Relaxed structures: Cmcm HfGe2(010) on Pnma SrH2(001)

5 cells of HfGe2(010) on 3 of SrH2(001), with [100] along [010]; the film is strained by +1.6% and +1.4% in the plane and −1.1% along its normal. The learned potential PET-MAD placed the film on the substrate, for up to three pairs of terminations. DFT then relaxed up to 6 Å on each side of the interface, with the rest of the substrate held and the rest of the film rigid, and the same atoms of each slab alone.

The interface (40 Ge, 60 H, 20 Hf and 30 Sr atoms), relaxed in r2SCAN+rVV10:
150
Lattice="3.8313 0 0 0 18.957 0 0 0 44.8" pbc="T T F"
H 0.965 6.107 6.796
H 0.965 12.426 6.796
H 0.965 18.745 6.796
H 2.874 2.343 7.246
Sr 2.876 4.748 7.191
H 2.874 8.662 7.246
Sr 2.876 11.067 7.191
H 2.874 14.981 7.246
Sr 2.876 17.386 7.191
H 0.958 4.014 8.43
H 0.958 10.333 8.43
H 0.958 16.652 8.43
Sr 0.959 1.609 8.584
Sr 0.959 7.928 8.584
Sr 0.959 14.247 8.584
H 2.87 6.146 9.212
H 2.87 12.465 9.212
H 2.87 18.784 9.212
H 2.872 3.001 10.214
H 2.872 9.32 10.214
H 2.872 15.639 10.214
Sr 0.958 4.798 10.686
Sr 0.958 11.117 10.686
Sr 0.958 17.436 10.686
H 0.958 0.925 10.96
H 0.958 7.244 10.96
H 0.958 13.563 10.96
H 2.874 5.398 11.984
H 2.874 11.717 11.984
H 2.874 18.036 11.984
Sr 2.874 1.513 12.286
Sr 2.874 7.832 12.286
Sr 2.874 14.151 12.286
H 0.958 3.328 12.764
H 0.958 9.647 12.764
H 0.958 15.966 12.764
H 0.958 0.169 13.811
H 0.958 6.488 13.811
H 0.958 12.807 13.811
Sr 2.874 4.673 14.29
Sr 2.874 10.992 14.29
Sr 2.874 17.311 14.29
H 2.874 2.239 14.591
H 2.874 8.558 14.591
H 2.874 14.877 14.591
H 0.958 4.08 15.627
H 0.958 10.399 15.627
H 0.958 16.718 15.627
Sr 0.958 1.646 15.929
Sr 0.958 7.965 15.929
Sr 0.958 14.284 15.929
H 2.874 6.15 16.408
H 2.874 12.469 16.408
H 2.874 18.788 16.408
H 2.874 2.991 17.455
H 2.874 9.31 17.455
H 2.874 15.629 17.455
Sr 0.958 4.806 17.933
Sr 0.958 11.125 17.933
Sr 0.958 17.444 17.933
H 0.958 0.921 18.235
H 0.958 7.24 18.235
H 0.958 13.559 18.235
H 2.873 11.756 19.13
H 2.873 17.989 19.329
H 2.873 5.369 19.353
Sr 2.874 7.813 19.477
Sr 2.874 14.168 19.543
Sr 2.874 1.483 19.582
H 0.957 9.573 19.925
H 0.958 15.959 20.111
H 0.957 3.417 20.28
H 0.956 12.766 20.815
H 0.956 0.074 21.094
H 0.955 6.36 21.268
Sr 2.871 11.015 21.345
H 2.871 8.658 21.617
H 2.871 2.298 21.748
Sr 2.871 4.76 21.814
Sr 2.87 17.21 21.759
H 2.871 14.646 21.955
H 0.955 10.661 22.541
Sr 0.955 8.333 22.942
H 0.954 16.466 23.003
Sr 0.955 1.611 23.078
Sr 0.955 13.667 23.148
H 2.87 0.096 23.634
H 2.87 12.02 23.74
H 2.87 3.196 23.778
H 2.871 7.239 23.777
Ge 0.954 16.746 24.664
Ge 0.954 5.442 25.42
Hf 2.87 18.596 25.608
Hf 2.869 3.583 25.694
Hf 2.87 7.326 25.729
Hf 2.87 11.342 25.662
Ge 0.954 9.353 25.869
Hf 2.869 15.23 25.965
Ge 0.954 1.635 26.116
Ge 0.954 13.215 26.169
Ge 0.954 18.669 27.715
Ge 0.954 3.663 27.843
Ge 0.954 7.358 27.82
Ge 0.954 11.178 27.885
Ge 0.954 15.026 27.954
Hf 2.869 1.691 28.589
Hf 2.869 5.494 28.607
Hf 2.869 9.277 28.59
Hf 2.869 16.919 28.602
Hf 2.869 13.08 28.653
Ge 0.954 1.697 30.752
Ge 2.867 3.593 30.752
Ge 0.954 5.488 30.752
Ge 2.867 7.384 30.752
Ge 0.954 9.279 30.752
Ge 2.867 11.176 30.752
Ge 0.954 13.071 30.752
Ge 2.867 14.967 30.752
Ge 0.954 16.862 30.752
Ge 2.867 18.759 30.752
Hf 0.953 3.593 32.894
Hf 0.953 7.384 32.894
Hf 0.953 11.176 32.894
Hf 0.953 14.967 32.894
Hf 0.953 18.759 32.894
Ge 2.868 1.697 33.559
Ge 2.868 5.489 33.559
Ge 2.868 9.28 33.559
Ge 2.868 13.072 33.559
Ge 2.868 16.863 33.559
Ge 2.866 3.591 35.475
Ge 2.866 7.383 35.475
Ge 2.866 11.174 35.475
Ge 2.866 14.966 35.475
Ge 2.866 18.757 35.475
Hf 0.95 1.696 35.773
Hf 0.95 5.487 35.773
Hf 0.95 9.279 35.773
Hf 0.95 13.07 35.773
Hf 0.95 16.861 35.773
Ge 0.947 3.599 38.041
Ge 0.947 7.391 38.041
Ge 0.947 11.182 38.041
Ge 0.947 14.974 38.041
Ge 0.947 18.765 38.041
Ge 2.86 1.698 38.075
Ge 2.86 5.49 38.075
Ge 2.86 9.281 38.075
Ge 2.86 13.073 38.075
Ge 2.86 16.864 38.075

The strained slab of Cmcm HfGe2(010) alone (40 Ge and 20 Hf atoms), relaxed in r2SCAN+rVV10:
60
Lattice="3.8313 0 0 0 18.957 0 0 0 25.6" pbc="T T F"
Ge 0.947 1.692 6.484
Ge 0.947 5.484 6.484
Ge 0.947 9.275 6.484
Ge 0.947 13.067 6.484
Ge 0.947 16.858 6.484
Hf 2.863 3.588 6.666
Hf 2.863 7.38 6.666
Hf 2.863 11.171 6.666
Hf 2.863 14.963 6.666
Hf 2.863 18.754 6.666
Ge 0.947 3.591 8.707
Ge 0.947 7.383 8.707
Ge 0.947 11.174 8.707
Ge 0.947 14.966 8.707
Ge 0.947 18.757 8.707
Hf 2.862 1.696 9.487
Hf 2.862 5.487 9.487
Hf 2.862 9.278 9.487
Hf 2.862 13.07 9.487
Hf 2.862 16.861 9.487
Ge 0.948 1.695 11.63
Ge 2.861 3.592 11.629
Ge 0.948 5.487 11.63
Ge 2.861 7.383 11.629
Ge 0.948 9.278 11.63
Ge 2.861 11.175 11.629
Ge 0.948 13.069 11.63
Ge 2.861 14.966 11.629
Ge 0.948 16.861 11.63
Ge 2.861 18.757 11.629
Hf 0.947 3.592 13.771
Hf 0.947 7.383 13.771
Hf 0.947 11.175 13.771
Hf 0.947 14.966 13.771
Hf 0.947 18.757 13.771
Ge 2.862 1.696 14.436
Ge 2.862 5.487 14.436
Ge 2.862 9.279 14.436
Ge 2.862 13.07 14.436
Ge 2.862 16.862 14.436
Ge 2.859 3.59 16.352
Ge 2.859 7.381 16.352
Ge 2.859 11.173 16.352
Ge 2.859 14.964 16.352
Ge 2.859 18.756 16.352
Hf 0.943 1.695 16.65
Hf 0.943 5.486 16.65
Hf 0.943 9.277 16.65
Hf 0.943 13.069 16.65
Hf 0.943 16.86 16.65
Ge 0.941 3.598 18.918
Ge 0.941 7.39 18.918
Ge 0.941 11.181 18.918
Ge 0.941 14.972 18.918
Ge 0.941 18.764 18.918
Ge 2.853 1.697 18.952
Ge 2.853 5.489 18.952
Ge 2.853 9.28 18.952
Ge 2.853 13.071 18.952
Ge 2.853 16.863 18.952

The interface (40 Ge, 60 H, 20 Hf and 30 Sr atoms), relaxed in r2SCAN+rVV10:
150
Lattice="3.8313 0 0 0 18.957 0 0 0 44.8" pbc="T T F"
H 0.965 6.107 6.651
H 0.965 12.426 6.651
H 0.965 18.745 6.651
Sr 2.876 4.748 7.045
Sr 2.876 11.067 7.045
Sr 2.876 17.386 7.045
H 2.874 2.343 7.101
H 2.874 8.662 7.101
H 2.874 14.981 7.101
H 0.958 4.014 8.284
H 0.958 10.333 8.284
H 0.958 16.652 8.284
Sr 0.959 1.609 8.439
Sr 0.959 7.928 8.439
Sr 0.959 14.247 8.439
H 2.87 6.146 9.066
H 2.87 12.465 9.066
H 2.87 18.784 9.066
H 2.872 3.001 10.069
H 2.872 9.32 10.069
H 2.872 15.639 10.069
Sr 0.958 4.798 10.541
Sr 0.958 11.117 10.541
Sr 0.958 17.436 10.541
H 0.958 0.925 10.814
H 0.958 7.244 10.814
H 0.958 13.563 10.814
H 2.874 5.398 11.839
H 2.874 11.717 11.839
H 2.874 18.036 11.839
Sr 2.874 1.513 12.141
Sr 2.874 7.832 12.141
Sr 2.874 14.151 12.141
H 0.958 3.328 12.619
H 0.958 9.647 12.619
H 0.958 15.966 12.619
H 0.958 0.169 13.666
H 0.958 6.488 13.666
H 0.958 12.807 13.666
Sr 2.874 4.673 14.144
Sr 2.874 10.992 14.144
Sr 2.874 17.311 14.144
H 2.874 2.239 14.446
H 2.874 8.558 14.446
H 2.874 14.877 14.446
H 0.958 4.08 15.482
H 0.958 10.399 15.482
H 0.958 16.718 15.482
Sr 0.958 1.646 15.784
Sr 0.958 7.965 15.784
Sr 0.958 14.284 15.784
H 2.874 6.15 16.262
H 2.874 12.469 16.262
H 2.874 18.788 16.262
H 2.874 2.991 17.309
H 2.874 9.31 17.309
H 2.874 15.629 17.309
Sr 0.958 4.806 17.787
Sr 0.958 11.125 17.787
Sr 0.958 17.444 17.787
H 0.958 0.921 18.089
H 0.958 7.24 18.089
H 0.958 13.559 18.089
H 2.872 5.39 19.086
H 2.874 11.752 19.109
H 2.876 18.042 19.137
Sr 2.872 1.512 19.41
Sr 2.88 14.169 19.411
Sr 2.87 7.82 19.501
H 0.955 3.25 19.875
H 0.968 15.964 19.88
H 0.943 9.766 19.984
H 0.948 6.541 20.779
H 0.978 12.816 20.932
H 0.958 0.198 21.043
Sr 2.862 4.634 21.355
Sr 2.852 11.062 21.372
Sr 2.899 17.309 21.415
H 2.864 2.132 21.793
H 2.913 14.904 21.757
H 2.857 8.761 21.902
H 0.946 4.05 22.59
H 0.982 16.742 22.651
H 2.855 6.343 22.862
Sr 0.947 1.787 23.059
Sr 0.939 7.568 23.136
Sr 1.008 14.363 23.08
H 0.931 11.003 23.152
H 3.051 12.561 23.336
H 2.808 18.867 24.164
Ge 3.679 11.241 24.412
Ge 2.839 3.497 25.767
Ge 0.928 5.334 25.849
Ge 0.923 16.674 25.827
Ge 2.918 18.624 25.78
Ge 2.85 14.677 25.86
Ge 2.84 7.464 25.968
Ge 0.917 9.181 26.048
Ge 0.923 1.607 26.127
Ge 0.905 12.874 26.058
Hf 2.827 5.288 28.14
Hf 2.815 16.664 28.075
Hf 2.822 1.53 28.197
Hf 2.81 12.952 28.228
Hf 2.826 9.062 28.31
Ge 0.899 11.001 28.375
Ge 0.908 3.428 28.697
Ge 0.91 7.168 28.666
Ge 0.899 14.812 28.735
Ge 0.905 18.561 28.666
Ge 0.905 1.521 30.524
Ge 0.905 5.312 30.524
Ge 0.905 9.104 30.524
Ge 0.905 12.895 30.524
Ge 0.905 16.687 30.524
Hf 2.82 3.418 31.192
Hf 2.82 7.209 31.192
Hf 2.82 11.001 31.192
Hf 2.82 14.792 31.192
Hf 2.82 18.583 31.192
Ge 2.817 1.52 33.333
Ge 0.904 3.415 33.333
Ge 2.817 5.312 33.333
Ge 0.904 7.207 33.333
Ge 2.817 9.103 33.333
Ge 0.904 10.998 33.333
Ge 2.817 12.894 33.333
Ge 0.904 14.789 33.333
Ge 2.817 16.686 33.333
Ge 0.904 18.581 33.333
Hf 0.904 1.518 35.45
Hf 0.904 5.31 35.45
Hf 0.904 9.101 35.45
Hf 0.904 12.893 35.45
Hf 0.904 16.684 35.45
Ge 2.819 3.415 36.164
Ge 2.819 7.207 36.164
Ge 2.819 10.998 36.164
Ge 2.819 14.789 36.164
Ge 2.819 18.581 36.164
Hf 0.905 3.411 38.132
Hf 0.905 7.202 38.132
Hf 0.905 10.994 38.132
Hf 0.905 14.785 38.132
Hf 0.905 18.577 38.132
Ge 2.823 1.516 38.311
Ge 2.823 5.307 38.311
Ge 2.823 9.098 38.311
Ge 2.823 12.89 38.311
Ge 2.823 16.681 38.311

The strained slab of Cmcm HfGe2(010) alone (40 Ge and 20 Hf atoms), relaxed in r2SCAN+rVV10:
60
Lattice="3.8313 0 0 0 18.957 0 0 0 25.6" pbc="T T F"
Ge 0.952 1.567 6.497
Ge 0.952 5.358 6.491
Ge 0.952 9.149 6.504
Ge 0.952 12.942 6.494
Ge 0.952 16.731 6.494
Ge 2.869 3.463 6.605
Ge 2.869 7.255 6.602
Ge 2.869 11.046 6.6
Ge 2.869 14.838 6.605
Ge 2.869 18.629 6.603
Hf 2.87 1.565 8.885
Hf 2.87 5.357 8.883
Hf 2.87 9.148 8.886
Hf 2.87 12.939 8.884
Hf 2.87 16.731 8.884
Ge 0.954 3.461 9.268
Ge 0.954 7.253 9.269
Ge 0.954 11.044 9.269
Ge 0.954 14.835 9.268
Ge 0.954 18.627 9.269
Ge 0.955 1.566 11.18
Ge 0.955 5.357 11.18
Ge 0.955 9.149 11.18
Ge 0.955 12.94 11.18
Ge 0.955 16.732 11.18
Hf 2.87 3.463 11.848
Hf 2.87 7.254 11.848
Hf 2.87 11.045 11.848
Hf 2.87 14.837 11.848
Hf 2.87 18.628 11.848
Ge 2.867 1.565 13.989
Ge 0.954 3.46 13.989
Ge 2.867 5.357 13.989
Ge 0.954 7.252 13.989
Ge 2.867 9.148 13.989
Ge 0.954 11.043 13.989
Ge 2.867 12.939 13.989
Ge 0.954 14.834 13.989
Ge 2.867 16.731 13.989
Ge 0.954 18.626 13.989
Hf 0.954 1.563 16.105
Hf 0.954 5.355 16.105
Hf 0.954 9.146 16.105
Hf 0.954 12.937 16.105
Hf 0.954 16.729 16.105
Ge 2.869 3.46 16.82
Ge 2.869 7.252 16.82
Ge 2.869 11.043 16.82
Ge 2.869 14.834 16.82
Ge 2.869 18.626 16.82
Hf 0.954 3.456 18.788
Hf 0.954 7.247 18.788
Hf 0.954 11.039 18.788
Hf 0.954 14.83 18.788
Hf 0.954 18.622 18.788
Ge 2.872 1.56 18.967
Ge 2.872 5.352 18.967
Ge 2.872 9.143 18.967
Ge 2.872 12.935 18.967
Ge 2.872 16.726 18.967
